Relaxed structures from a DFT study of one NO molecule in hydrogenated amorphous silicon carbonitride (SiCN:H) with 39% H (modelled as Si36N22C28H54)

They can include metastable forms, forms that only their symmetry keeps from distorting, and reference structures, such as a clean host or a free molecule. Many lattices were held, and may come from another functional. Learned potentials proposed many of the starting structures, and made any amorphous part.

A cell of the film with one added NO (28 C, 54 H, 23 N, 1 O and 36 Si atoms, net moment 1 μB), relaxed in r2SCAN+rVV10:
142
Lattice="11.2505 -0.0813 -0.3651 -0.0861 11.3931 0.3412 -0.3669 0.3356 11.7494" pbc="T T T"
Si 6.993 0.383 -0.072
H 9.137 2.812 0.051
C 9.425 3.872 0.077
Si 10.915 8.031 0.134
H 3.514 0.8 0.238
H 5.978 1.407 0.298
H 0.114 5.879 0.3
Si 3.958 6.313 0.351
Si 2.475 8.673 0.364
Si 5.378 8.989 0.383
H 9.216 9.599 0.475
N 9.42 8.633 0.702
Si 8.101 7.505 0.942
N 0.941 9.263 0.878
N 11.102 1.41 1.03
N 2.568 7.094 1.044
O 0.885 1.92 1.063
H 9.517 4.175 1.121
N -0.066 6.471 1.112
N 3.867 9.415 1.177
H 5.984 5.17 1.288
C 5.126 5.694 1.725
C 6.56 8.34 1.658
H 8.791 11.155 1.722
C 7.712 11.296 1.858
H 9.607 6.206 2.054
H 7.706 0.769 2.187
Si 1.3 6.685 2.151
H 4.546 4.945 2.283
N 8.677 6.561 2.294
Si 0.879 9.537 2.571
H 9.275 9.343 2.808
Si 7.052 9.792 2.778
H -0.114 10.606 2.804
Si 5.693 7.09 2.863
H 10.962 4.578 3.016
Si 3.896 9.308 2.952
N 0.493 7.948 3.127
H 2.055 1.089 3.265
N 2.089 5.675 3.276
H 4.13 2.974 3.389
N 2.354 9.916 3.401
H 5.232 11.353 3.401
H 9.651 1.036 3.556
H 9.344 4.188 3.585
N 4.169 7.664 3.605
C 5.386 10.278 3.583
H 1.74 4.799 3.66
C 8.589 9.215 3.664
C 10.406 4.182 3.868
Si 8.543 7.349 3.867
H 10.698 3.138 4.003
N 6.861 6.978 4.169
C 1.85 0.902 4.323
H 5.268 2.042 4.392
C 4.407 2.724 4.421
Si 3.021 6.606 4.443
C 9.319 0.636 4.521
H 0.842 1.287 4.515
H 6.033 4.9 4.597
H 8.263 0.905 4.659
H 5.416 10.145 4.674
Si 0.279 7.983 4.841
Si 1.762 10.497 4.942
Si 9.487 10.176 4.958
H 6.478 6.942 5.108
C 9.982 6.972 5.129
H 9.884 1.145 5.312
Si 2.96 1.978 5.305
Si 4.942 4.267 5.349
C 0.05 9.82 5.335
Si 10.484 5.189 5.439
N 1.869 7.49 5.408
N 1.877 3.283 5.548
N 3.613 5.411 5.574
H 0.956 2.936 5.804
H 8.243 4.533 6.135
Si 2.282 4.636 6.497
C 9.241 4.473 6.594
H 7.871 9.274 6.575
C 8.953 9.489 6.624
C 2.397 10.006 6.626
N 0.719 5.278 6.725
H 4.992 10.718 6.739
H 6.378 2.958 6.784
H 9.46 3.41 6.781
N 3.514 1.368 6.871
Si 9.855 7.84 6.856
C 5.554 3.656 7.017
Si 2.082 8.106 7.003
H 6.744 6.042 7.082
Si 0.591 10.01 7.157
Si 3.693 11.014 7.417
H 0.644 5.972 7.473
H 8.882 0.58 7.579
H 4.223 7.48 7.652
C 0.39 8.244 7.817
Si 4.187 2.695 7.859
H 6.353 8.385 7.966
C 2.992 4.155 8.15
Si 6.317 5.007 8.08
Si 9.272 10.57 8.109
N 8.987 7.033 8.166
C 3.281 7.444 8.22
Si 9.212 5.289 8.263
H 6.367 11.18 8.459
H 2.11 3.808 8.715
H 0.305 0.257 8.837
C -0.106 10.695 8.753
N 6.008 8.593 8.904
H 6.008 1.775 9.039
H 10.501 5 8.969
H 7.954 3.436 9.119
C 7.783 4.524 9.136
Si 3.561 5.707 9.082
N 3.775 10.468 9.064
N 5.297 5.831 9.212
C 4.951 1.869 9.321
Si 0.413 8.981 9.535
Si 6.58 10.146 9.501
Si 3.467 8.768 9.572
C 8.392 9.798 9.558
Si 8.823 7.944 9.684
Si 5.891 7.265 10.031
H 4.923 2.569 10.166
N 10.493 8.15 10.195
Si 4.206 11.631 10.295
N 1.935 8.959 10.384
H 8.906 10.279 10.398
H 2.441 1.713 10.47
H 7.616 1.375 10.771
C 2.95 5.417 10.839
Si 7.69 5.096 10.911
H 1.852 5.407 10.886
C 7.598 7.008 10.906
C 2.837 0.825 10.984
H 3.279 4.386 11.041
C 4.481 7.958 11.007
C 5.687 10.73 11.086
H 10.033 4.287 11.34
H 1.924 11.516 11.431
H 6.441 4.59 11.54

A cell of the film with one added NO (28 C, 54 H, 23 N, 1 O and 36 Si atoms, net moment 1 μB), relaxed in r2SCAN+rVV10:
142
Lattice="11.2505 -0.0813 -0.3651 -0.0861 11.3931 0.3412 -0.3669 0.3356 11.7494" pbc="T T T"
Si 7.127 0.331 -0.139
H 9.225 2.781 0.055
C 9.506 3.843 0.055
Si 10.984 8.01 0.114
H 3.626 0.81 0.218
H 6.167 1.414 0.202
H 0.179 5.854 0.29
Si 4.019 6.3 0.328
Si 2.541 8.659 0.342
Si 5.447 8.966 0.359
H 9.271 9.561 0.421
N 9.486 8.606 0.679
Si 8.171 7.474 0.919
N 1.008 9.247 0.854
N 2.633 7.082 1.022
H 9.613 4.165 1.091
N 0.003 6.452 1.098
H 6.057 5.194 1.235
N 3.937 9.399 1.152
C 6.629 8.313 1.632
C 5.192 5.688 1.693
H 8.905 11.079 1.684
C 7.827 11.244 1.802
H 9.678 6.182 2.035
H 7.826 0.713 2.131
Si 1.37 6.675 2.133
H 4.637 4.912 2.238
N 6.436 2.699 2.294
N 8.748 6.538 2.274
O 7.384 3.331 2.548
Si 0.946 9.532 2.546
Si 7.132 9.765 2.74
Si 5.757 7.074 2.84
H 9.349 9.306 2.789
H -0.047 10.598 2.776
Si 3.966 9.301 2.928
H 11.07 4.562 3.012
N 0.565 7.941 3.106
H 2.015 1.111 3.27
N 2.165 5.663 3.253
H 5.319 11.347 3.328
H 4.144 2.945 3.388
N 2.425 9.915 3.378
H 9.69 1.022 3.535
C 5.466 10.275 3.535
H 9.44 4.203 3.556
H 1.804 4.796 3.648
N 4.238 7.656 3.587
C 8.656 9.187 3.642
Si 8.608 7.323 3.846
C 10.495 4.175 3.853
H 10.761 3.125 3.99
N 6.926 6.946 4.145
C 1.869 0.89 4.333
H 5.272 1.995 4.391
C 4.434 2.704 4.42
Si 3.088 6.596 4.424
C 9.356 0.612 4.494
H 8.293 0.862 4.616
H 0.863 1.242 4.588
H 6.078 4.87 4.57
H 5.502 10.169 4.63
Si 0.343 7.969 4.818
Si 9.547 10.153 4.935
Si 1.822 10.482 4.921
H 6.54 6.92 5.084
C 10.048 6.954 5.108
H 9.899 1.133 5.293
Si 2.986 1.964 5.306
Si 4.99 4.246 5.335
C 0.112 9.801 5.316
Si 10.556 5.176 5.425
N 1.934 7.477 5.387
N 1.917 3.277 5.546
N 3.671 5.398 5.56
H 0.992 2.943 5.804
H 8.311 4.511 6.104
Si 2.34 4.629 6.489
C 9.306 4.451 6.568
H 7.935 9.253 6.555
C 9.016 9.468 6.602
C 2.459 9.989 6.606
N 0.783 5.276 6.723
H 5.05 10.719 6.714
H 6.436 2.936 6.758
H 9.527 3.388 6.753
Si 9.921 7.82 6.834
N 3.556 1.353 6.864
C 5.613 3.635 6.996
Si 2.146 8.09 6.983
H 6.807 6.018 7.063
Si 0.653 9.991 7.136
Si 3.75 11 7.399
H 0.707 5.979 7.464
H 8.943 0.557 7.562
H 4.288 7.459 7.632
Si 4.247 2.676 7.843
C 0.455 8.227 7.797
H 6.428 8.343 7.941
C 3.056 4.137 8.136
Si 6.381 4.981 8.061
N 9.055 7.008 8.143
Si 9.336 10.548 8.088
Si 9.277 5.263 8.239
C 3.345 7.424 8.199
H 6.435 11.147 8.425
H 2.173 3.791 8.7
C -0.042 10.676 8.733
H 10.565 4.972 8.944
N 6.077 8.559 8.874
H 6.08 1.756 9.008
N 3.844 10.449 9.044
H 8.021 3.409 9.091
C 7.848 4.496 9.113
Si 3.625 5.688 9.065
N 5.361 5.804 9.194
H 0.28 11.632 9.158
C 5.025 1.847 9.296
Si 3.533 8.748 9.549
Si 0.479 8.963 9.515
C 8.458 9.769 9.533
Si 6.646 10.112 9.466
Si 8.892 7.917 9.662
Si 5.959 7.237 10.01
H 5.001 2.546 10.143
N 10.562 8.127 10.175
Si 4.283 11.61 10.275
N 2.001 8.943 10.361
H 8.969 10.254 10.371
H 2.526 1.697 10.452
H 7.774 1.26 10.685
C 3.011 5.401 10.821
Si 7.766 5.064 10.89
H 1.913 5.39 10.866
C 7.666 6.978 10.884
C 2.928 0.818 10.976
H 3.343 4.371 11.024
C 4.547 7.939 10.982
C 5.763 10.7 11.054
H 10.11 4.251 11.306
H 6.514 4.558 11.518
H 2.015 11.513 11.452

A cell of the film with one added NO (28 C, 54 H, 23 N, 1 O and 36 Si atoms, net moment 1 μB), relaxed in r2SCAN+rVV10:
142
Lattice="11.2074 -0.1609 0 -0.1613 11.5685 -0.4409 -0.002 -0.445 11.0987" pbc="T T T"
C 0.994 8.019 -0.159
C 5.537 8.331 -0.243
Si 3.725 2.129 -0.007
N 3.325 3.812 0.24
N 8.122 6.8 0.193
H 0.123 8.607 0.168
O 0.04 4.829 0.3
N 6.533 10.942 0.252
C 5.618 2.372 0.359
Si 4.639 6.843 0.42
Si 7.436 5.248 0.554
H 6.265 0.283 0.748
N 5.689 5.447 0.712
H 1.522 7.628 0.704
H 10.062 10.61 0.705
N 9.054 10.546 0.821
Si 2.86 11.021 0.857
H 8.557 7.281 0.977
Si 5.794 9.631 1.018
Si 4.864 3.977 1.091
N 3.19 1.185 1.341
H 5.89 1.795 1.253
H 0.636 11.245 1.431
N 4.289 10.22 1.677
H 3.015 8.075 1.77
H 0.36 2.184 1.917
C 3.67 7.222 1.946
C 1.422 10.725 1.985
N 7.058 9.084 2.05
H 1.136 9.669 2.08
C 8.081 4.643 2.202
H 9.176 4.589 2.231
H 3.051 6.348 2.178
H 7.7 3.633 2.411
Si 8.56 9.862 2.372
H 0.485 4.721 2.566
H 6.899 8.233 2.586
H 10.447 10.974 2.62
H 9.517 8.762 2.69
C 4.264 3.611 2.792
H 4.28 7.462 2.814
Si 3.484 1.915 2.951
H 3.538 4.395 3.039
H 7.745 5.294 3.02
H 5.753 1.233 3.33
Si 4.473 10.714 3.348
Si 0.464 2.511 3.365
N 0.499 4.229 3.453
H 5.044 3.645 3.555
C 4.802 0.952 3.802
H 1.28 7.203 3.779
H 5.793 7.433 3.869
N 8.486 10.833 3.921
H 9.419 2.127 4.009
C 2 1.733 4.112
Si 1.766 -0.184 4.179
N 10.305 1.681 4.249
H 3.866 6.091 4.168
N 5.824 10.07 4.308
N 2.987 10.507 4.264
Si 10.232 -0.052 4.363
H 7.187 1.901 4.689
C 1.342 6.812 4.805
N 0.242 11.125 4.845
H 5.166 4.699 4.942
Si 0.56 5.102 4.94
H 9.429 5.729 4.986
Si 5.749 8.447 4.96
Si 7.133 11.069 5.026
Si 3.161 6.778 5.248
H 8.201 8.193 5.314
H 0.777 7.513 5.435
Si 5.019 1.271 5.618
C 6.877 1.354 5.59
H 9.59 4.135 5.746
C 10.056 5.122 5.651
C 4.048 8.366 5.789
Si 2.236 2.528 5.86
C 7.336 7.944 5.944
Si 3.421 10.163 5.896
N 1.563 4.142 5.98
H 7.325 4.559 6.048
H 7.281 6.85 6.038
C 4.05 2.643 6.447
Si 4.899 4.376 6.361
H 9.547 1.903 6.572
H 10.05 5.593 6.641
N 4.699 -0.098 6.724
H 0.202 2.154 6.906
C 6.731 4.149 6.876
C 3.689 5.796 6.862
C 7.313 10.648 6.918
Si 0.76 -0.139 6.996
C 1.157 1.661 7.142
Si 7.253 2.342 7.124
C 2.084 10.415 7.167
H 1.644 9.426 7.324
Si 2.075 5.006 7.402
Si 4.205 7.498 7.416
H 10.156 9.711 7.44
C 9.003 1.868 7.523
Si 7.205 8.856 7.571
H 1.103 6.105 7.667
C 10.352 10.774 7.65
H 6.998 4.738 7.76
Si 5.875 -0.176 8.015
N 5.688 8.121 8.045
Si 8.856 0.118 8.228
Si 4.475 2.272 8.276
H 9.542 2.477 8.26
C 6.171 1.592 8.46
H 0.72 8.793 8.746
H 10.793 10.776 8.663
Si 1.61 2.234 8.835
N 2.046 3.944 8.799
N 3.281 8.118 8.798
Si 2.986 11.023 8.773
N 4.668 3.853 8.957
C 4.797 10.584 8.986
H 6.955 6.227 9.165
H 9.139 8.575 9.24
H 5.588 4.103 9.304
C 8.064 8.806 9.332
C 3.168 1.315 9.351
H 8.004 4.049 9.371
Si 4.824 8.776 9.382
H 3.282 6.611 9.668
Si 1.852 8.629 9.685
H 0.503 2.002 9.805
Si 3.32 4.316 9.919
C 8.384 0.443 10.065
Si 6.991 1.856 10.134
Si 7.224 7.309 10.148
H 5.177 -0.362 10.297
C 7.904 3.525 10.331
N 11.033 4.433 10.267
N 2.4 10.186 10.287
N 3.443 5.906 10.392
H 0.595 6.723 10.375
H 9.291 0.912 10.491
Si 8.02 10.374 10.532
H 8.942 3.26 10.585

A cell of the film with one added NO (28 C, 54 H, 23 N, 1 O and 36 Si atoms, net moment 1 μB), relaxed in r2SCAN+rVV10:
142
Lattice="11.2074 -0.1609 0 -0.1613 11.5685 -0.4409 -0.002 -0.445 11.0987" pbc="T T T"
C 0.997 8.02 -0.167
C 5.535 8.331 -0.246
Si 3.719 2.128 -0.011
N 3.317 3.813 0.233
N 8.117 6.799 0.197
H 0.12 8.603 0.153
N 6.533 10.941 0.249
C 5.611 2.372 0.357
N -0.015 4.823 0.416
Si 4.634 6.845 0.416
Si 7.428 5.247 0.557
H 6.266 0.283 0.745
N 5.681 5.447 0.711
H 1.523 7.638 0.702
H 10.062 10.608 0.704
N 9.054 10.544 0.82
Si 2.859 11.02 0.853
H 8.534 7.283 0.988
Si 5.793 9.63 1.015
Si 4.855 3.978 1.088
N 3.186 1.184 1.338
H 5.88 1.794 1.251
H 0.635 11.243 1.429
N 4.29 10.222 1.673
H 3.014 8.08 1.769
H 0.358 2.182 1.921
C 3.667 7.226 1.942
N 7.057 9.083 2.047
C 1.422 10.723 1.982
H 1.135 9.667 2.076
C 8.064 4.647 2.211
H 3.047 6.353 2.175
H 9.158 4.588 2.252
H 7.678 3.639 2.422
Si 8.561 9.859 2.37
H 0.474 4.718 2.573
H 6.895 8.235 2.586
H 10.448 10.972 2.618
H 9.516 8.758 2.686
C 4.252 3.613 2.788
H 4.28 7.464 2.809
Si 3.48 1.913 2.948
H 3.519 4.393 3.03
H 7.723 5.303 3.023
H 5.754 1.237 3.326
Si 4.475 10.715 3.344
Si 0.462 2.509 3.369
N 0.492 4.226 3.46
H 5.028 3.653 3.553
C 4.803 0.954 3.798
H 1.286 7.196 3.771
H 5.796 7.434 3.864
N 8.487 10.829 3.92
H 9.417 2.122 4.014
C 2 1.73 4.111
Si 1.766 -0.186 4.176
H 3.876 6.092 4.161
N 10.304 1.676 4.252
N 5.826 10.071 4.304
N 2.989 10.507 4.26
Si 10.233 -0.056 4.362
H 7.191 1.9 4.687
C 1.349 6.81 4.8
N 0.243 11.121 4.843
H 5.178 4.694 4.936
Si 0.563 5.102 4.942
H 9.433 5.727 4.991
Si 5.751 8.448 4.956
Si 7.135 11.068 5.023
Si 3.169 6.777 5.241
H 8.204 8.193 5.31
H 0.786 7.515 5.426
Si 5.022 1.271 5.615
C 6.88 1.353 5.587
C 10.062 5.128 5.66
H 9.598 4.142 5.768
C 4.052 8.367 5.784
Si 2.24 2.527 5.858
C 7.338 7.944 5.941
Si 3.424 10.163 5.891
N 1.571 4.141 5.976
H 7.334 4.558 6.049
H 7.283 6.85 6.034
C 4.055 2.644 6.444
Si 4.907 4.375 6.355
H 9.55 1.901 6.572
H 10.059 5.611 6.645
N 4.702 -0.098 6.72
H 0.205 2.153 6.898
C 6.737 4.147 6.875
C 3.7 5.797 6.854
C 7.315 10.647 6.916
Si 0.762 -0.14 6.993
C 1.158 1.66 7.137
Si 7.256 2.34 7.123
C 2.086 10.415 7.162
H 1.647 9.425 7.319
Si 2.088 5.004 7.394
Si 4.209 7.497 7.411
H 10.16 9.711 7.443
C 9.005 1.867 7.523
Si 7.208 8.855 7.568
H 1.117 6.106 7.659
C 10.354 10.774 7.65
H 7.002 4.735 7.761
Si 5.877 -0.177 8.012
N 5.691 8.12 8.043
Si 8.857 0.117 8.228
Si 4.477 2.275 8.274
H 9.543 2.475 8.261
C 6.172 1.591 8.458
H 0.722 8.791 8.739
H 10.797 10.78 8.662
Si 1.614 2.242 8.826
N 2.068 3.94 8.778
N 3.284 8.118 8.792
Si 2.987 11.023 8.769
N 4.681 3.853 8.96
C 4.798 10.584 8.982
H 6.958 6.224 9.164
H 9.141 8.573 9.24
C 3.167 1.314 9.347
H 5.602 4.095 9.309
C 8.065 8.803 9.331
H 8.024 4.041 9.382
Si 4.825 8.775 9.378
H 3.281 6.611 9.663
Si 1.855 8.63 9.678
H 0.503 2.03 9.798
Si 3.325 4.316 9.909
C 8.383 0.441 10.064
Si 6.987 1.855 10.133
Si 7.223 7.307 10.147
H 5.178 -0.363 10.293
C 7.904 3.519 10.34
N 2.402 10.185 10.283
O 11.007 4.479 10.396
N 3.44 5.906 10.387
H 0.612 6.72 10.369
H 9.289 0.911 10.491
Si 8.021 10.372 10.53
H 8.933 3.244 10.611

A cell of the film with one added NO (28 C, 54 H, 23 N, 1 O and 36 Si atoms, net moment 1 μB), relaxed in r2SCAN+rVV10:
142
Lattice="11.2074 -0.1609 0 -0.1613 11.5685 -0.4409 -0.002 -0.445 11.0987" pbc="T T T"
C 5.528 8.339 -0.248
C 1.034 8.003 -0.121
Si 3.702 2.136 -0.015
H 0.087 8.512 0.114
N 3.303 3.821 0.232
N 8.101 6.808 0.207
N 6.524 10.949 0.248
C 5.596 2.376 0.353
Si 4.634 6.849 0.413
Si 7.422 5.252 0.561
H 6.254 0.29 0.739
N 5.676 5.448 0.705
H 10.053 10.604 0.702
H 1.57 7.796 0.8
N 9.045 10.553 0.821
Si 2.843 11.022 0.85
H 8.535 7.287 0.992
Si 5.784 9.639 1.013
Si 4.844 3.982 1.081
H 5.862 1.799 1.248
N 3.174 1.186 1.333
H 0.625 11.259 1.429
N 4.277 10.227 1.671
H 3.064 8.098 1.832
H 0.357 2.169 1.9
C 3.694 7.22 1.957
N 7.046 9.096 2.048
C 1.407 10.73 1.982
H 1.111 9.678 2.073
C 8.062 4.641 2.207
H 9.157 4.595 2.242
H 3.06 6.355 2.18
H 7.687 3.627 2.407
Si 8.549 9.872 2.372
H 0.536 4.708 2.518
H 6.887 8.246 2.585
H 10.436 10.98 2.617
H 9.503 8.77 2.691
C 4.248 3.615 2.783
H 4.339 7.411 2.811
Si 3.475 1.915 2.942
H 3.521 4.396 3.035
H 7.715 5.283 3.028
H 5.747 1.237 3.327
Si 0.464 2.507 3.345
Si 4.464 10.719 3.344
N 0.52 4.227 3.41
H 5.031 3.648 3.541
H 1.316 7.208 3.736
C 4.794 0.957 3.796
H 5.804 7.442 3.874
N 8.476 10.847 3.919
H 9.416 2.139 3.99
C 1.994 1.732 4.105
Si 1.756 -0.181 4.175
N 10.301 1.693 4.233
H 3.898 6.096 4.164
N 5.817 10.08 4.305
N 2.977 10.51 4.26
Si 10.223 -0.04 4.358
H 7.178 1.91 4.69
H 9.442 5.702 4.826
C 1.364 6.816 4.763
N 0.231 11.135 4.841
H 5.176 4.686 4.93
Si 0.571 5.111 4.893
Si 5.75 8.459 4.961
Si 7.124 11.08 5.025
Si 3.177 6.785 5.23
H 8.203 8.208 5.316
H 0.792 7.518 5.385
Si 5.008 1.277 5.614
C 6.865 1.362 5.589
C 10.051 5.149 5.553
H 9.592 4.165 5.699
Si 2.227 2.535 5.849
C 4.048 8.376 5.784
C 7.337 7.955 5.946
Si 3.411 10.169 5.892
N 1.561 4.153 5.952
H 7.285 6.861 6.035
H 7.329 4.565 6.054
C 4.04 2.649 6.441
Si 4.902 4.376 6.35
H 10.007 5.686 6.505
H 9.531 1.906 6.566
N 4.687 -0.091 6.72
C 3.701 5.802 6.843
H 0.187 2.166 6.887
C 6.728 4.154 6.877
C 7.301 10.656 6.919
Si 0.748 -0.127 6.992
C 1.141 1.677 7.133
Si 7.243 2.347 7.125
C 2.069 10.42 7.162
H 1.624 9.433 7.321
Si 2.086 5.019 7.367
Si 4.204 7.503 7.409
H 10.15 9.719 7.44
C 8.992 1.872 7.52
H 1.13 6.138 7.61
Si 7.201 8.864 7.572
C 10.342 10.783 7.649
H 6.987 4.744 7.763
Si 5.861 -0.169 8.015
N 5.683 8.13 8.043
Si 8.845 0.125 8.227
Si 4.458 2.279 8.273
H 9.536 2.48 8.253
C 6.157 1.6 8.461
H 0.707 8.752 8.745
H 10.786 10.788 8.662
Si 1.585 2.263 8.826
N 2.031 3.972 8.773
N 3.276 8.119 8.79
Si 2.963 11.029 8.769
N 4.648 3.86 8.952
O 10.272 5.494 8.951
C 4.777 10.593 8.983
H 6.957 6.234 9.165
H 9.134 8.579 9.24
C 3.142 1.326 9.344
H 5.566 4.105 9.31
C 8.059 8.812 9.334
H 7.949 4.05 9.373
Si 4.814 8.783 9.377
N 10.643 4.54 9.517
H 3.288 6.619 9.658
Si 1.844 8.614 9.683
H 0.479 2.056 9.803
Si 3.297 4.329 9.912
C 8.373 0.45 10.064
Si 6.977 1.859 10.136
Si 7.218 7.316 10.151
H 5.158 -0.355 10.295
C 7.888 3.529 10.337
N 2.378 10.181 10.281
N 3.438 5.916 10.387
H 9.279 0.921 10.489
H 0.779 6.595 10.528
Si 8.013 10.38 10.53
H 8.939 3.285 10.567

A cell of the film with one added NO (28 C, 54 H, 23 N, 1 O and 36 Si atoms, net moment 1 μB), relaxed in r2SCAN+rVV10:
142
Lattice="11.2074 -0.1609 0 -0.1613 11.5685 -0.4409 -0.002 -0.445 11.0987" pbc="T T T"
C 5.527 8.337 -0.247
C 1.046 7.979 -0.128
Si 3.708 2.13 -0.014
H 0.087 8.468 0.1
N 3.315 3.817 0.228
N 8.11 6.797 0.172
N 6.531 10.944 0.259
C 5.603 2.368 0.355
Si 4.64 6.842 0.41
Si 7.43 5.241 0.551
H 6.255 0.282 0.739
N 5.687 5.443 0.703
H 10.059 10.571 0.695
H 1.58 7.779 0.795
N 9.05 10.532 0.816
H 8.582 7.276 0.936
Si 2.846 11.016 0.851
Si 5.786 9.631 1.017
Si 4.853 3.976 1.08
N 3.177 1.181 1.334
H 5.87 1.791 1.25
H 0.627 11.249 1.428
N 4.279 10.22 1.673
H 3.069 8.085 1.829
H 0.347 2.17 1.91
C 3.7 7.207 1.954
N 7.05 9.078 2.047
C 1.41 10.723 1.982
H 1.116 9.67 2.074
C 8.073 4.657 2.206
H 3.065 6.343 2.177
H 9.167 4.608 2.25
H 7.694 3.647 2.421
Si 8.551 9.858 2.369
H 0.536 4.709 2.533
H 6.891 8.227 2.582
H 10.441 10.996 2.612
H 9.511 8.763 2.692
C 4.251 3.61 2.782
H 4.343 7.398 2.81
Si 3.475 1.911 2.943
H 3.524 4.392 3.03
H 7.722 5.312 3.014
H 5.747 1.232 3.326
Si 4.465 10.714 3.344
Si 0.458 2.506 3.356
N 0.5 4.226 3.425
H 5.031 3.644 3.544
H 1.321 7.196 3.734
C 4.795 0.953 3.797
H 5.804 7.435 3.873
N 8.479 10.838 3.915
H 9.414 2.144 4.019
C 1.994 1.73 4.105
Si 1.756 -0.185 4.175
H 3.898 6.089 4.164
N 10.299 1.692 4.251
N 5.819 10.074 4.303
N 2.978 10.507 4.261
Si 10.224 -0.043 4.359
H 7.18 1.904 4.688
C 1.366 6.812 4.764
N 0.232 11.129 4.842
H 5.175 4.681 4.931
Si 0.572 5.109 4.908
H 9.423 5.654 4.858
Si 5.751 8.452 4.959
Si 7.127 11.073 5.022
Si 3.179 6.778 5.232
H 8.204 8.199 5.314
H 0.797 7.522 5.38
Si 5.011 1.271 5.614
C 6.87 1.355 5.587
C 10.062 5.155 5.597
H 9.621 4.178 5.822
C 4.049 8.371 5.782
Si 2.232 2.53 5.852
C 7.337 7.948 5.943
Si 3.413 10.163 5.893
N 1.566 4.148 5.956
H 7.331 4.549 6.039
H 7.284 6.854 6.036
C 4.045 2.643 6.442
Si 4.906 4.372 6.353
H 10.034 5.755 6.513
H 9.539 1.901 6.572
N 4.691 -0.098 6.72
C 3.704 5.798 6.844
H 0.192 2.16 6.888
C 6.735 4.147 6.87
C 7.305 10.651 6.916
Si 0.751 -0.133 6.993
C 1.146 1.67 7.135
Si 7.246 2.34 7.124
C 2.072 10.414 7.163
H 1.627 9.427 7.322
Si 2.09 5.012 7.375
Si 4.206 7.499 7.407
H 10.155 9.713 7.443
C 8.995 1.866 7.524
H 1.133 6.13 7.615
Si 7.203 8.86 7.568
H 7.005 4.743 7.75
C 10.346 10.777 7.65
Si 5.865 -0.176 8.014
N 5.684 8.129 8.041
Si 8.848 0.117 8.228
Si 4.463 2.274 8.273
H 9.534 2.477 8.259
C 6.161 1.592 8.461
H 0.708 8.747 8.749
H 10.79 10.783 8.663
Si 1.594 2.264 8.825
N 2.061 3.957 8.765
N 3.278 8.115 8.788
Si 2.967 11.023 8.771
N 4.671 3.854 8.951
C 4.781 10.589 8.985
N 9.842 5.896 9.059
H 6.914 6.225 9.162
H 9.128 8.57 9.239
C 3.144 1.318 9.347
H 5.591 4.089 9.309
O 10.474 4.955 9.343
C 8.055 8.806 9.328
H 7.943 4.039 9.369
Si 4.814 8.78 9.376
H 3.297 6.612 9.654
Si 1.847 8.607 9.684
H 0.475 2.079 9.795
Si 3.315 4.32 9.903
C 8.376 0.438 10.065
Si 6.983 1.848 10.137
Si 7.203 7.311 10.131
H 5.162 -0.358 10.296
C 7.897 3.516 10.333
N 2.382 10.173 10.282
N 3.451 5.908 10.38
H 9.281 0.908 10.492
H 8.953 3.282 10.545
H 0.819 6.568 10.51
Si 8.013 10.369 10.531
